Relaxed structures from a DFT study of CH3CH2CH2CH2 adsorbed on Ru(10-15)

They can include metastable forms and reference structures, such as a clean host or a free molecule. Learned potentials proposed many of the starting structures, and made any amorphous part.

A slab (C4H9Ru80), relaxed in rev-vdW-DF2 with the first 40 atoms held:
93
Lattice="12.5651 0 0 -1.1695 10.7792 0 0 0 25" pbc="T T F"
Ru 6.883 0.747 6
Ru 6.591 3.442 6
Ru 6.299 6.136 6
Ru 6.006 8.831 6
Ru 0.308 0.034 6.134
Ru 0.016 2.728 6.134
Ru -0.276 5.423 6.134
Ru -0.569 8.118 6.134
Ru 4.544 1.856 6.803
Ru 4.252 4.551 6.803
Ru 3.96 7.246 6.803
Ru 3.667 9.941 6.803
Ru 10.535 1.143 6.937
Ru 10.242 3.838 6.937
Ru 9.95 6.533 6.937
Ru 9.657 9.227 6.937
Ru 2.498 0.271 7.607
Ru 2.205 2.966 7.607
Ru 1.913 5.661 7.607
Ru 1.621 8.355 7.607
Ru 8.196 2.252 7.741
Ru 7.903 4.947 7.741
Ru 7.611 7.642 7.741
Ru 7.318 10.337 7.741
Ru 0.159 1.381 8.411
Ru -0.134 4.075 8.411
Ru -0.426 6.77 8.411
Ru -0.718 9.465 8.411
Ru 6.149 0.667 8.544
Ru 5.857 3.362 8.544
Ru 5.564 6.057 8.544
Ru 5.272 8.752 8.544
Ru 10.385 2.49 9.214
Ru 10.092 5.185 9.214
Ru 9.8 7.88 9.214
Ru 9.508 10.574 9.214
Ru 3.81 1.777 9.348
Ru 3.518 4.471 9.348
Ru 3.225 7.166 9.348
Ru 2.933 9.861 9.348
Ru 8.343 0.906 10.012
Ru 8.054 3.602 10.011
Ru 7.764 6.296 10.008
Ru 7.469 8.989 10.012
Ru 1.765 0.191 10.109
Ru 1.474 2.888 10.11
Ru 1.184 5.58 10.112
Ru 0.889 8.275 10.109
Ru 6.001 2.019 10.794
Ru 5.71 4.707 10.791
Ru 5.416 7.409 10.791
Ru 5.123 10.098 10.795
Ru 11.966 1.299 10.934
Ru 11.677 3.995 10.934
Ru 11.382 6.689 10.936
Ru 11.092 9.382 10.933
Ru 3.929 0.427 11.611
Ru 9.623 2.408 11.744
Ru 3.639 3.117 11.652
Ru 9.339 5.104 11.74
Ru 3.341 5.815 11.657
Ru 9.046 7.797 11.741
Ru 3.05 8.515 11.654
Ru 8.746 10.493 11.742
Ru 1.577 1.532 12.318
Ru 1.284 4.231 12.324
Ru 0.996 6.922 12.324
Ru 0.702 9.615 12.315
Ru 7.58 0.828 12.456
Ru 7.255 3.511 12.475
Ru 6.963 6.212 12.467
Ru 6.666 8.91 12.474
Ru 11.885 2.657 13.078
Ru 11.601 5.348 13.081
Ru 11.308 8.047 13.08
Ru 11.011 10.734 13.081
Ru 5.03 4.63 13.223
Ru 4.737 7.334 13.223
Ru 5.304 1.972 13.274
Ru 4.432 9.995 13.278
H 2.722 1.592 14.605
C 5.295 0.543 14.995
H 2.365 10.082 15.241
H 5.716 1.537 15.334
H 4.95 10.623 15.311
C 3.976 0.213 15.695
C 2.94 1.332 15.665
H 1.183 0.073 15.883
H 3.367 2.249 16.11
H 0.912 1.776 16.324
C 1.641 0.953 16.366
H 3.021 10.723 16.748
H 1.813 0.704 17.425

A slab (C4H9Ru80), relaxed in rev-vdW-DF2 with the first 40 atoms held:
93
Lattice="12.5651 0 0 -1.1695 10.7792 0 0 0 25" pbc="T T F"
Ru 6.883 0.747 6
Ru 6.591 3.442 6
Ru 6.299 6.136 6
Ru 6.006 8.831 6
Ru 0.308 0.034 6.134
Ru 0.016 2.728 6.134
Ru -0.276 5.423 6.134
Ru -0.569 8.118 6.134
Ru 4.544 1.856 6.803
Ru 4.252 4.551 6.803
Ru 3.96 7.246 6.803
Ru 3.667 9.941 6.803
Ru 10.535 1.143 6.937
Ru 10.242 3.838 6.937
Ru 9.95 6.533 6.937
Ru 9.657 9.227 6.937
Ru 2.498 0.271 7.607
Ru 2.205 2.966 7.607
Ru 1.913 5.661 7.607
Ru 1.621 8.355 7.607
Ru 8.196 2.252 7.741
Ru 7.903 4.947 7.741
Ru 7.611 7.642 7.741
Ru 7.318 10.337 7.741
Ru 0.159 1.381 8.411
Ru -0.134 4.075 8.411
Ru -0.426 6.77 8.411
Ru -0.718 9.465 8.411
Ru 6.149 0.667 8.544
Ru 5.857 3.362 8.544
Ru 5.564 6.057 8.544
Ru 5.272 8.752 8.544
Ru 10.385 2.49 9.214
Ru 10.092 5.185 9.214
Ru 9.8 7.88 9.214
Ru 9.508 10.574 9.214
Ru 3.81 1.777 9.348
Ru 3.518 4.471 9.348
Ru 3.225 7.166 9.348
Ru 2.933 9.861 9.348
Ru 8.349 0.905 10.009
Ru 8.054 3.604 10.008
Ru 7.764 6.296 10.009
Ru 7.469 8.989 10.008
Ru 1.762 0.186 10.113
Ru 1.476 2.884 10.117
Ru 1.181 5.577 10.117
Ru 0.891 8.277 10.12
Ru 6 2.015 10.794
Ru 5.712 4.712 10.793
Ru 5.419 7.405 10.796
Ru 5.126 10.1 10.794
Ru 11.976 1.309 10.94
Ru 11.678 3.991 10.943
Ru 11.381 6.694 10.942
Ru 11.096 9.389 10.948
Ru 3.924 0.428 11.649
Ru 3.633 3.121 11.647
Ru 3.34 5.816 11.645
Ru 3.054 8.507 11.641
Ru 9.619 2.412 11.722
Ru 9.334 5.101 11.741
Ru 9.041 7.804 11.735
Ru 8.747 10.496 11.721
Ru 1.603 1.546 12.308
Ru 1.277 4.219 12.331
Ru 0.987 6.924 12.326
Ru 0.729 9.597 12.325
Ru 7.547 0.82 12.471
Ru 7.256 3.515 12.47
Ru 6.966 6.21 12.473
Ru 6.674 8.907 12.472
Ru 11.877 2.652 13.111
Ru 11.596 5.351 13.082
Ru 11.31 8.017 13.091
Ru 12.197 0.006 13.155
Ru 5.323 1.943 13.231
Ru 5.027 4.635 13.229
Ru 4.738 7.331 13.231
Ru 4.444 10.026 13.228
C 11.377 1.07 14.819
H -0.696 10.325 14.78
H 10.322 0.815 14.984
H 11.505 2.171 15.078
H 10.436 8.24 15.193
H 8.971 9.249 15.311
C 12.385 0.207 15.532
C 9.819 8.859 15.893
H 0.627 0.815 15.967
C 10.666 9.955 16.527
H 9.429 8.159 16.646
H 11.515 9.5 17.062
H 10.069 10.498 17.281

A slab (C4H9Ru80), relaxed in rev-vdW-DF2 with the first 40 atoms held:
93
Lattice="12.5651 0 0 -1.1695 10.7792 0 0 0 25" pbc="T T F"
Ru 6.883 0.747 6
Ru 6.591 3.442 6
Ru 6.299 6.136 6
Ru 6.006 8.831 6
Ru 0.308 0.034 6.134
Ru 0.016 2.728 6.134
Ru -0.276 5.423 6.134
Ru -0.569 8.118 6.134
Ru 4.544 1.856 6.803
Ru 4.252 4.551 6.803
Ru 3.96 7.246 6.803
Ru 3.667 9.941 6.803
Ru 10.535 1.143 6.937
Ru 10.242 3.838 6.937
Ru 9.95 6.533 6.937
Ru 9.657 9.227 6.937
Ru 2.498 0.271 7.607
Ru 2.205 2.966 7.607
Ru 1.913 5.661 7.607
Ru 1.621 8.355 7.607
Ru 8.196 2.252 7.741
Ru 7.903 4.947 7.741
Ru 7.611 7.642 7.741
Ru 7.318 10.337 7.741
Ru 0.159 1.381 8.411
Ru -0.134 4.075 8.411
Ru -0.426 6.77 8.411
Ru -0.718 9.465 8.411
Ru 6.149 0.667 8.544
Ru 5.857 3.362 8.544
Ru 5.564 6.057 8.544
Ru 5.272 8.752 8.544
Ru 10.385 2.49 9.214
Ru 10.092 5.185 9.214
Ru 9.8 7.88 9.214
Ru 9.508 10.574 9.214
Ru 3.81 1.777 9.348
Ru 3.518 4.471 9.348
Ru 3.225 7.166 9.348
Ru 2.933 9.861 9.348
Ru 8.344 0.905 10.017
Ru 8.049 3.601 10.015
Ru 7.763 6.296 10.01
Ru 7.471 8.988 10.009
Ru 1.767 0.189 10.113
Ru 1.466 2.885 10.107
Ru 1.182 5.582 10.111
Ru 0.891 8.276 10.112
Ru 6.001 2.013 10.79
Ru 5.709 4.709 10.795
Ru 5.417 7.403 10.79
Ru 5.123 10.105 10.788
Ru 11.97 1.297 10.933
Ru 11.674 3.994 10.931
Ru 11.386 6.69 10.934
Ru 11.092 9.384 10.934
Ru 3.926 0.433 11.648
Ru 3.62 3.124 11.608
Ru 3.345 5.807 11.647
Ru 9.621 2.411 11.745
Ru 9.331 5.102 11.746
Ru 9.048 7.798 11.741
Ru 3.047 8.515 11.66
Ru 8.75 10.492 11.744
Ru 1.582 1.533 12.318
Ru 1.281 4.228 12.319
Ru 0.994 6.923 12.325
Ru 0.703 9.619 12.326
Ru 7.573 0.81 12.467
Ru 7.28 3.517 12.463
Ru 6.966 6.203 12.47
Ru 6.668 8.905 12.466
Ru 11.886 2.653 13.077
Ru 11.593 5.348 13.077
Ru 11.305 8.043 13.079
Ru 11.012 10.74 13.079
Ru 4.736 7.329 13.218
Ru 4.443 10.002 13.222
Ru 5.282 1.934 13.307
Ru 5.007 4.673 13.257
H 6.072 1.401 14.856
C 4.675 3.202 14.976
H 3.593 3.129 15.149
H 5.039 4.238 15.271
C 5.476 2.12 15.638
H 4.409 10.063 15.756
H 3.714 0.939 16
H 6.371 2.511 16.149
C 4.681 1.131 16.494
C 4.245 10.593 16.721
H 5.236 10.746 17.175
H 3.668 9.914 17.363
H 4.457 1.617 17.459

A slab (C4H9Ru80), relaxed in rev-vdW-DF2 with the first 40 atoms held:
93
Lattice="12.5651 0 0 -1.1695 10.7792 0 0 0 25" pbc="T T F"
Ru 6.883 0.747 6
Ru 6.591 3.442 6
Ru 6.299 6.136 6
Ru 6.006 8.831 6
Ru 0.308 0.034 6.134
Ru 0.016 2.728 6.134
Ru -0.276 5.423 6.134
Ru -0.569 8.118 6.134
Ru 4.544 1.856 6.803
Ru 4.252 4.551 6.803
Ru 3.96 7.246 6.803
Ru 3.667 9.941 6.803
Ru 10.535 1.143 6.937
Ru 10.242 3.838 6.937
Ru 9.95 6.533 6.937
Ru 9.657 9.227 6.937
Ru 2.498 0.271 7.607
Ru 2.205 2.966 7.607
Ru 1.913 5.661 7.607
Ru 1.621 8.355 7.607
Ru 8.196 2.252 7.741
Ru 7.903 4.947 7.741
Ru 7.611 7.642 7.741
Ru 7.318 10.337 7.741
Ru 0.159 1.381 8.411
Ru -0.134 4.075 8.411
Ru -0.426 6.77 8.411
Ru -0.718 9.465 8.411
Ru 6.149 0.667 8.544
Ru 5.857 3.362 8.544
Ru 5.564 6.057 8.544
Ru 5.272 8.752 8.544
Ru 10.385 2.49 9.214
Ru 10.092 5.185 9.214
Ru 9.8 7.88 9.214
Ru 9.508 10.574 9.214
Ru 3.81 1.777 9.348
Ru 3.518 4.471 9.348
Ru 3.225 7.166 9.348
Ru 2.933 9.861 9.348
Ru 8.347 0.903 10.008
Ru 8.057 3.602 10.01
Ru 7.761 6.297 10.009
Ru 7.472 8.99 10.011
Ru 1.766 0.195 10.116
Ru 1.474 2.888 10.117
Ru 1.174 5.583 10.114
Ru 0.891 8.273 10.12
Ru 6.002 2.014 10.794
Ru 5.707 4.71 10.796
Ru 5.419 7.405 10.794
Ru 5.125 10.101 10.796
Ru 11.969 1.297 10.938
Ru 11.685 3.986 10.941
Ru 11.383 6.689 10.94
Ru 11.086 9.381 10.942
Ru 3.927 0.426 11.644
Ru 3.632 3.12 11.648
Ru 3.339 5.813 11.649
Ru 3.05 8.514 11.642
Ru 9.621 2.404 11.724
Ru 9.331 5.098 11.724
Ru 9.043 7.789 11.742
Ru 8.748 10.496 11.742
Ru 1.568 1.538 12.329
Ru 1.315 4.226 12.309
Ru 1.002 6.942 12.324
Ru 0.698 9.618 12.323
Ru 7.55 0.821 12.471
Ru 7.254 3.515 12.471
Ru 6.966 6.209 12.472
Ru 6.67 8.905 12.473
Ru 11.887 2.655 13.112
Ru 11.312 8.072 13.082
Ru 11.015 10.736 13.079
Ru 5.32 1.941 13.23
Ru 5.031 4.637 13.232
Ru 11.601 5.312 13.165
Ru 4.733 7.329 13.229
Ru 4.443 10.025 13.231
H -0.38 6.101 14.732
C 11.276 4.019 14.882
H 11.777 3.027 15.133
H 10.216 3.956 15.152
H 1.404 4.259 15.198
H 1.831 6.73 15.334
C -0.525 5.163 15.488
C 0.896 4.87 15.969
H 11.439 5.686 16.25
C 1.711 6.127 16.251
H 2.717 5.873 16.613
H 0.824 4.242 16.873
H 1.227 6.762 17.01

A slab (C4H9Ru80), relaxed in rev-vdW-DF2 with the first 40 atoms held:
93
Lattice="12.5651 0 0 -1.1695 10.7792 0 0 0 25" pbc="T T F"
Ru 6.883 0.747 6
Ru 6.591 3.442 6
Ru 6.299 6.136 6
Ru 6.006 8.831 6
Ru 0.308 0.034 6.134
Ru 0.016 2.728 6.134
Ru -0.276 5.423 6.134
Ru -0.569 8.118 6.134
Ru 4.544 1.856 6.803
Ru 4.252 4.551 6.803
Ru 3.96 7.246 6.803
Ru 3.667 9.941 6.803
Ru 10.535 1.143 6.937
Ru 10.242 3.838 6.937
Ru 9.95 6.533 6.937
Ru 9.657 9.227 6.937
Ru 2.498 0.271 7.607
Ru 2.205 2.966 7.607
Ru 1.913 5.661 7.607
Ru 1.621 8.355 7.607
Ru 8.196 2.252 7.741
Ru 7.903 4.947 7.741
Ru 7.611 7.642 7.741
Ru 7.318 10.337 7.741
Ru 0.159 1.381 8.411
Ru -0.134 4.075 8.411
Ru -0.426 6.77 8.411
Ru -0.718 9.465 8.411
Ru 6.149 0.667 8.544
Ru 5.857 3.362 8.544
Ru 5.564 6.057 8.544
Ru 5.272 8.752 8.544
Ru 10.385 2.49 9.214
Ru 10.092 5.185 9.214
Ru 9.8 7.88 9.214
Ru 9.508 10.574 9.214
Ru 3.81 1.777 9.348
Ru 3.518 4.471 9.348
Ru 3.225 7.166 9.348
Ru 2.933 9.861 9.348
Ru 8.348 0.906 10.008
Ru 8.054 3.599 10.01
Ru 7.759 6.295 10.012
Ru 7.469 8.992 10.012
Ru 1.769 0.192 10.112
Ru 1.475 2.884 10.112
Ru 1.18 5.582 10.11
Ru 0.889 8.276 10.11
Ru 6.002 2.019 10.791
Ru 5.707 4.708 10.79
Ru 5.418 7.409 10.794
Ru 5.124 10.097 10.792
Ru 11.968 1.3 10.934
Ru 11.676 3.992 10.934
Ru 11.382 6.688 10.931
Ru 11.091 9.385 10.935
Ru 3.344 5.813 11.611
Ru 3.926 0.424 11.657
Ru 9.633 2.406 11.739
Ru 3.638 3.128 11.655
Ru 9.332 5.103 11.742
Ru 9.037 7.798 11.745
Ru 3.052 8.509 11.65
Ru 8.753 10.493 11.741
Ru 1.579 1.529 12.323
Ru 1.287 4.23 12.323
Ru 0.99 6.926 12.316
Ru 0.701 9.619 12.325
Ru 7.547 0.819 12.467
Ru 7.252 3.522 12.475
Ru 6.994 6.212 12.456
Ru 6.671 8.9 12.473
Ru 11.887 2.652 13.08
Ru 11.59 5.35 13.079
Ru 11.305 8.041 13.078
Ru 11.015 10.74 13.081
Ru 5.322 1.947 13.223
Ru 4.445 10.022 13.224
Ru 5.024 4.603 13.278
Ru 4.712 7.35 13.268
H 2.319 4.339 14.608
C 4.699 5.929 14.996
H 5.202 6.937 15.201
H 2.697 6.672 15.306
H 5.463 5.244 15.441
H 4.25 3.12 15.647
C 2.594 4.552 15.666
C 3.35 5.881 15.72
H 2.711 2.451 16.214
C 3.342 3.352 16.236
H 1.636 4.681 16.197
H 3.52 6.151 16.782
H 3.658 3.529 17.276
